Relaxed structures from a DFT study of CH3NCH adsorbed on Ru(0001)

They can include metastable forms and reference structures, such as a clean host or a free molecule. Learned potentials proposed many of the starting structures, and made any amorphous part.

A slab (C2H4NRu64), relaxed in rev-vdW-DF2 with the first 32 atoms held:
71
Lattice="10.8425 0 0 -5.4212 9.3898 0 0 0 22.5" pbc="T T F"
Ru 0 1.565 6
Ru 2.711 1.565 6
Ru 5.421 1.565 6
Ru 8.132 1.565 6
Ru -1.355 3.912 6
Ru 1.355 3.912 6
Ru 4.066 3.912 6
Ru 6.777 3.912 6
Ru -2.711 6.26 6
Ru 0 6.26 6
Ru 2.711 6.26 6
Ru 5.421 6.26 6
Ru -4.066 8.607 6
Ru -1.355 8.607 6
Ru 1.355 8.607 6
Ru 4.066 8.607 6
Ru 1.355 0.783 8.138
Ru 4.066 0.783 8.138
Ru 6.777 0.783 8.138
Ru 9.487 0.783 8.138
Ru 0 3.13 8.138
Ru 2.711 3.13 8.138
Ru 5.421 3.13 8.138
Ru 8.132 3.13 8.138
Ru -1.355 5.477 8.138
Ru 1.355 5.477 8.138
Ru 4.066 5.477 8.138
Ru 6.777 5.477 8.138
Ru -2.711 7.825 8.138
Ru 0 7.825 8.138
Ru 2.711 7.825 8.138
Ru 5.421 7.825 8.138
Ru -2.711 6.258 10.24
Ru 0.012 1.559 10.274
Ru 2.723 1.559 10.276
Ru 5.429 1.56 10.266
Ru 8.141 1.558 10.268
Ru -1.348 3.91 10.266
Ru 1.363 3.913 10.273
Ru 4.072 3.911 10.268
Ru 6.784 3.91 10.264
Ru 0.006 6.252 10.257
Ru 2.718 6.25 10.262
Ru 5.43 6.254 10.273
Ru -4.062 8.608 10.272
Ru -1.347 8.608 10.264
Ru 1.352 8.604 10.274
Ru 4.08 8.606 10.271
Ru 1.373 0.777 12.335
Ru 4.078 0.779 12.332
Ru 6.785 0.795 12.331
Ru 9.495 0.784 12.327
Ru 0.012 3.091 12.328
Ru 2.727 3.128 12.333
Ru 5.426 3.129 12.332
Ru 8.124 3.118 12.328
Ru 4.077 5.47 12.331
Ru 6.792 5.472 12.329
Ru -2.721 7.832 12.324
Ru 2.765 7.847 12.31
Ru 5.438 7.814 12.332
Ru -1.387 5.439 12.384
Ru 1.362 5.486 12.433
Ru 0.023 7.832 12.383
C -0.206 5.555 14.021
N 0.54 6.694 14.064
H -0.223 4.927 14.927
H 2.022 7.821 15.055
C 1.223 7.107 15.296
H 1.655 6.232 15.807
H 0.492 7.6 15.957

A slab (C2H4NRu64), relaxed in rev-vdW-DF2 with the first 32 atoms held:
71
Lattice="10.8425 0 0 -5.4212 9.3898 0 0 0 22.5" pbc="T T F"
Ru 0 1.565 6
Ru 2.711 1.565 6
Ru 5.421 1.565 6
Ru 8.132 1.565 6
Ru -1.355 3.912 6
Ru 1.355 3.912 6
Ru 4.066 3.912 6
Ru 6.777 3.912 6
Ru -2.711 6.26 6
Ru 0 6.26 6
Ru 2.711 6.26 6
Ru 5.421 6.26 6
Ru -4.066 8.607 6
Ru -1.355 8.607 6
Ru 1.355 8.607 6
Ru 4.066 8.607 6
Ru 1.355 0.783 8.138
Ru 4.066 0.783 8.138
Ru 6.777 0.783 8.138
Ru 9.487 0.783 8.138
Ru 0 3.13 8.138
Ru 2.711 3.13 8.138
Ru 5.421 3.13 8.138
Ru 8.132 3.13 8.138
Ru -1.355 5.477 8.138
Ru 1.355 5.477 8.138
Ru 4.066 5.477 8.138
Ru 6.777 5.477 8.138
Ru -2.711 7.825 8.138
Ru 0 7.825 8.138
Ru 2.711 7.825 8.138
Ru 5.421 7.825 8.138
Ru -1.356 3.911 10.24
Ru 0.007 1.563 10.266
Ru 2.719 1.566 10.273
Ru 5.427 1.563 10.268
Ru 8.14 1.563 10.264
Ru 1.362 3.904 10.257
Ru 4.073 3.903 10.262
Ru 6.785 3.906 10.273
Ru -2.707 6.261 10.272
Ru 0.008 6.26 10.264
Ru 2.707 6.257 10.273
Ru 5.436 6.258 10.271
Ru -4.053 8.601 10.274
Ru -1.343 8.602 10.276
Ru 1.364 8.603 10.266
Ru 4.075 8.6 10.268
Ru 1.367 0.743 12.328
Ru 4.082 0.78 12.333
Ru 6.781 0.782 12.332
Ru 9.479 0.771 12.328
Ru 5.432 3.123 12.331
Ru 8.147 3.125 12.329
Ru -1.366 5.484 12.324
Ru 4.12 5.5 12.309
Ru 6.794 5.467 12.332
Ru -2.693 7.819 12.335
Ru 0.012 7.822 12.332
Ru 2.719 7.838 12.331
Ru 5.429 7.826 12.327
Ru -0.032 3.092 12.384
Ru 2.717 3.139 12.433
Ru 1.378 5.485 12.383
C 1.15 3.209 14.021
N 1.896 4.348 14.064
H 1.134 2.581 14.927
H 3.401 5.45 15.05
C 2.578 4.765 15.295
H 2.976 3.887 15.828
H 1.856 5.295 15.936

A slab (C2H4NRu64), relaxed in rev-vdW-DF2 with the first 32 atoms held:
71
Lattice="10.8425 0 0 -5.4212 9.3898 0 0 0 22.5" pbc="T T F"
Ru 0 1.565 6
Ru 2.711 1.565 6
Ru 5.421 1.565 6
Ru 8.132 1.565 6
Ru -1.355 3.912 6
Ru 1.355 3.912 6
Ru 4.066 3.912 6
Ru 6.777 3.912 6
Ru -2.711 6.26 6
Ru 0 6.26 6
Ru 2.711 6.26 6
Ru 5.421 6.26 6
Ru -4.066 8.607 6
Ru -1.355 8.607 6
Ru 1.355 8.607 6
Ru 4.066 8.607 6
Ru 1.355 0.783 8.138
Ru 4.066 0.783 8.138
Ru 6.777 0.783 8.138
Ru 9.487 0.783 8.138
Ru 0 3.13 8.138
Ru 2.711 3.13 8.138
Ru 5.421 3.13 8.138
Ru 8.132 3.13 8.138
Ru -1.355 5.477 8.138
Ru 1.355 5.477 8.138
Ru 4.066 5.477 8.138
Ru 6.777 5.477 8.138
Ru -2.711 7.825 8.138
Ru 0 7.825 8.138
Ru 2.711 7.825 8.138
Ru 5.421 7.825 8.138
Ru 6.781 3.886 10.233
Ru 0.005 1.558 10.27
Ru 2.721 1.56 10.269
Ru 5.423 1.56 10.268
Ru 8.145 1.56 10.273
Ru -1.354 3.912 10.268
Ru 1.36 3.912 10.265
Ru 4.08 3.912 10.273
Ru -2.698 6.255 10.258
Ru 0.004 6.26 10.27
Ru 2.725 6.257 10.275
Ru 5.433 6.253 10.265
Ru -4.056 8.604 10.26
Ru -1.34 8.609 10.265
Ru 1.363 8.599 10.275
Ru 4.068 8.603 10.274
Ru 1.362 0.839 12.321
Ru 4.076 0.799 12.329
Ru 6.78 0.783 12.331
Ru 9.481 0.792 12.332
Ru -0.006 3.14 12.329
Ru 2.713 3.141 12.326
Ru 5.417 3.114 12.325
Ru 8.129 3.137 12.325
Ru -1.337 5.466 12.331
Ru 1.352 5.478 12.332
Ru 4.031 5.458 12.341
Ru 0.001 7.824 12.33
Ru 2.698 7.825 12.335
Ru 6.789 5.465 12.371
Ru -2.729 7.834 12.384
Ru 5.432 7.846 12.425
C 6.238 6.511 14.018
N -3.986 7.721 14.075
H 5.667 6.188 14.904
H 1.595 0.198 15.046
C -3.994 8.531 15.298
H 5.884 8.426 15.82
H -3.175 8.191 15.951

A slab (C2H4NRu64), relaxed in rev-vdW-DF2 with the first 32 atoms held:
71
Lattice="10.8425 0 0 -5.4212 9.3898 0 0 0 22.5" pbc="T T F"
Ru 0 1.565 6
Ru 2.711 1.565 6
Ru 5.421 1.565 6
Ru 8.132 1.565 6
Ru -1.355 3.912 6
Ru 1.355 3.912 6
Ru 4.066 3.912 6
Ru 6.777 3.912 6
Ru -2.711 6.26 6
Ru 0 6.26 6
Ru 2.711 6.26 6
Ru 5.421 6.26 6
Ru -4.066 8.607 6
Ru -1.355 8.607 6
Ru 1.355 8.607 6
Ru 4.066 8.607 6
Ru 1.355 0.783 8.138
Ru 4.066 0.783 8.138
Ru 6.777 0.783 8.138
Ru 9.487 0.783 8.138
Ru 0 3.13 8.138
Ru 2.711 3.13 8.138
Ru 5.421 3.13 8.138
Ru 8.132 3.13 8.138
Ru -1.355 5.477 8.138
Ru 1.355 5.477 8.138
Ru 4.066 5.477 8.138
Ru 6.777 5.477 8.138
Ru -2.711 7.825 8.138
Ru 0 7.825 8.138
Ru 2.711 7.825 8.138
Ru 5.421 7.825 8.138
Ru 1.36 3.9 10.244
Ru 0.005 1.557 10.271
Ru 2.719 1.561 10.274
Ru 5.427 1.558 10.267
Ru 8.135 1.566 10.277
Ru -1.352 3.907 10.265
Ru 4.071 3.909 10.266
Ru 6.783 3.91 10.266
Ru -2.7 6.246 10.274
Ru 0.011 6.258 10.255
Ru 2.715 6.257 10.266
Ru 5.431 6.259 10.269
Ru -4.066 8.609 10.273
Ru -1.344 8.609 10.261
Ru 1.358 8.607 10.272
Ru 4.072 8.607 10.274
Ru 1.359 0.796 12.333
Ru 4.07 0.79 12.332
Ru 6.773 0.792 12.336
Ru 9.49 0.793 12.334
Ru 0.001 3.106 12.326
Ru 2.712 3.142 12.327
Ru 5.421 3.132 12.332
Ru 8.13 3.138 12.331
Ru 4.082 5.471 12.327
Ru 6.763 5.473 12.331
Ru 5.419 7.824 12.328
Ru -2.747 7.854 12.309
Ru 2.74 7.852 12.327
Ru -1.367 5.489 12.383
Ru 1.406 5.465 12.383
Ru -0.009 7.816 12.432
C 0.715 6.427 14.023
N -0.643 6.505 14.068
H 1.27 6.726 14.928
H -2.356 7.235 15.058
C -1.343 6.884 15.301
H -0.792 7.682 15.823
H -1.422 5.998 15.95

A slab (C2H4NRu64), relaxed in rev-vdW-DF2 with the first 32 atoms held:
71
Lattice="10.8425 0 0 -5.4212 9.3898 0 0 0 22.5" pbc="T T F"
Ru 0 1.565 6
Ru 2.711 1.565 6
Ru 5.421 1.565 6
Ru 8.132 1.565 6
Ru -1.355 3.912 6
Ru 1.355 3.912 6
Ru 4.066 3.912 6
Ru 6.777 3.912 6
Ru -2.711 6.26 6
Ru 0 6.26 6
Ru 2.711 6.26 6
Ru 5.421 6.26 6
Ru -4.066 8.607 6
Ru -1.355 8.607 6
Ru 1.355 8.607 6
Ru 4.066 8.607 6
Ru 1.355 0.783 8.138
Ru 4.066 0.783 8.138
Ru 6.777 0.783 8.138
Ru 9.487 0.783 8.138
Ru 0 3.13 8.138
Ru 2.711 3.13 8.138
Ru 5.421 3.13 8.138
Ru 8.132 3.13 8.138
Ru -1.355 5.477 8.138
Ru 1.355 5.477 8.138
Ru 4.066 5.477 8.138
Ru 6.777 5.477 8.138
Ru -2.711 7.825 8.138
Ru 0 7.825 8.138
Ru 2.711 7.825 8.138
Ru 5.421 7.825 8.138
Ru 5.422 1.566 10.24
Ru 0.011 1.557 10.274
Ru 2.711 1.561 10.272
Ru 8.137 1.56 10.266
Ru -1.345 3.909 10.268
Ru 1.364 3.901 10.271
Ru 4.076 3.908 10.273
Ru 6.782 3.907 10.264
Ru -2.702 6.255 10.266
Ru 0.001 6.264 10.274
Ru 2.723 6.258 10.262
Ru 5.425 6.256 10.268
Ru -4.055 8.6 10.276
Ru -1.352 8.6 10.264
Ru 1.366 8.606 10.257
Ru 4.069 8.6 10.273
Ru 1.369 0.77 12.335
Ru 4.055 0.788 12.324
Ru 9.527 0.792 12.328
Ru 0.003 3.123 12.327
Ru 2.729 3.121 12.332
Ru 5.434 3.119 12.329
Ru 8.138 3.143 12.328
Ru 1.363 5.419 12.309
Ru -1.362 5.464 12.331
Ru 4.078 5.472 12.331
Ru 6.78 5.474 12.332
Ru -2.702 7.816 12.332
Ru 5.431 7.812 12.333
Ru 6.793 0.83 12.384
Ru 0.005 7.801 12.384
Ru 2.707 7.815 12.433
C 1.863 9.139 14.021
N 1.249 7.923 14.065
H 7.82 0.076 14.927
H 1.035 6.072 15.053
C 1.231 7.126 15.297
H 2.196 7.211 15.821
H 0.42 7.495 15.944
